Relaxed crystal structures

Ca3Zn (Cmcm), relaxed in r2SCAN:
{"group": "Cmcm", "cell": {"a": 4.088, "b": 13.329, "c": 10.09}, "sites": [["Ca", "4c", 0, 0.0716, 0.25], ["Ca", "8f", 0, 0.3558, 0.0635], ["Zn", "4c", 0, 0.7443, 0.25]]}

Li2ZnB2 (R-3m), relaxed in r2SCAN:
{"group": "R-3m", "cell": {"a": 2.937, "c": 23.983}, "sites": [["Zn", "3b", 0, 0, 0.5], ["Li", "6c", 0, 0, 0.0637], ["B", "6c", 0, 0, 0.3335]]}

TiAu2Zn (Fm-3m), relaxed in PBE:
{"group": "Fm-3m", "cell": {"a": 6.434}, "sites": [["Ti", "4a", 0, 0, 0], ["Zn", "4b", 0.5, 0.5, 0.5], ["Au", "8c", 0.25, 0.25, 0.25]]}

LiZn6Al (Fm-3m), relaxed in PBE:
{"group": "Fm-3m", "cell": {"a": 7.838}, "sites": [["Li", "4a", 0, 0, 0], ["Al", "4b", 0.5, 0.5, 0.5], ["Zn", "24d", 0, 0.25, 0.25]]}

Li2TiZn3 (P4/mmm), relaxed in PBE:
{"group": "P4/mmm", "cell": {"a": 2.87, "c": 10.929}, "sites": [["Ti", "1a", 0, 0, 0], ["Zn", "2h", 0.5, 0.5, 0.1727], ["Li", "2g", 0, 0, 0.3357], ["Zn", "1d", 0.5, 0.5, 0.5]]}

Be5Zn (F-43m), relaxed in r2SCAN:
{"group": "F-43m", "cell": {"a": 5.996}, "sites": [["Zn", "4a", 0, 0, 0], ["Be", "4c", 0.25, 0.25, 0.25], ["Be", "16e", 0.6244, 0.6244, 0.6244]]}

LiCuZnSi (F-43m), relaxed in PBE:
{"group": "F-43m", "cell": {"a": 5.942}, "sites": [["Li", "4a", 0, 0, 0], ["Si", "4b", 0.5, 0.5, 0.5], ["Cu", "4c", 0.25, 0.25, 0.25], ["Zn", "4d", 0.75, 0.75, 0.75]]}

LiZn2Al (Pmmn), relaxed in r2SCAN:
{"group": "Pmmn", "origin": 1, "cell": {"a": 4.357, "b": 5.694, "c": 4.645}, "sites": [["Li", "2a", 0, 0, 0.1742], ["Al", "2b", 0, 0.5, 0.1857], ["Zn", "4e", 0, 0.2506, 0.6767]]}
